Relaxed crystal structures

AlN (P63/mmc), relaxed in HSE06:
{"group": "P6_3/mmc", "cell": {"a": 2.825, "c": 4.835}, "sites": [["Al", "2a", 0, 0, 0], ["N", "2c", "1/3", "2/3", 0.25]]}

AlN (P63/mmc), relaxed in HSE06:
{"group": "P6_3/mmc", "cell": {"a": 3.289, "c": 4.132}, "sites": [["Al", "2c", "1/3", "2/3", 0.25], ["N", "2d", "1/3", "2/3", 0.75]]}

Al2N3H3 (Imm2), relaxed in HSE06:
{"group": "Imm2", "cell": {"a": 3.152, "b": 9.972, "c": 4.61}, "sites": [["Al", "4d", 0, 0.3359, 0], ["N", "2b", 0, 0.5, 0.8349], ["N", "4d", 0, 0.19, 0.7358], ["H", "2b", 0, 0.5, 0.6162], ["H", "4d", 0, 0.1103, 0.8759]]}

GaAl3N4 (P-3m1), relaxed in HSE06:
{"group": "P-3m1", "cell": {"a": 2.858, "c": 9.775}, "sites": [["Ga", "1a", 0, 0, 0], ["Al", "1b", 0, 0, 0.5], ["Al", "2c", 0, 0, 0.2523], ["N", "2d", "1/3", "2/3", 0.1317], ["N", "2d", "1/3", "2/3", 0.6236]]}

AlN (P63/mmc), relaxed in HSE06:
{"group": "P6_3/mmc", "cell": {"a": 2.838, "c": 9.484}, "sites": [["Al", "4f", "1/3", "2/3", 0.1222], ["N", "2a", 0, 0, 0], ["N", "2d", "1/3", "2/3", 0.75]]}
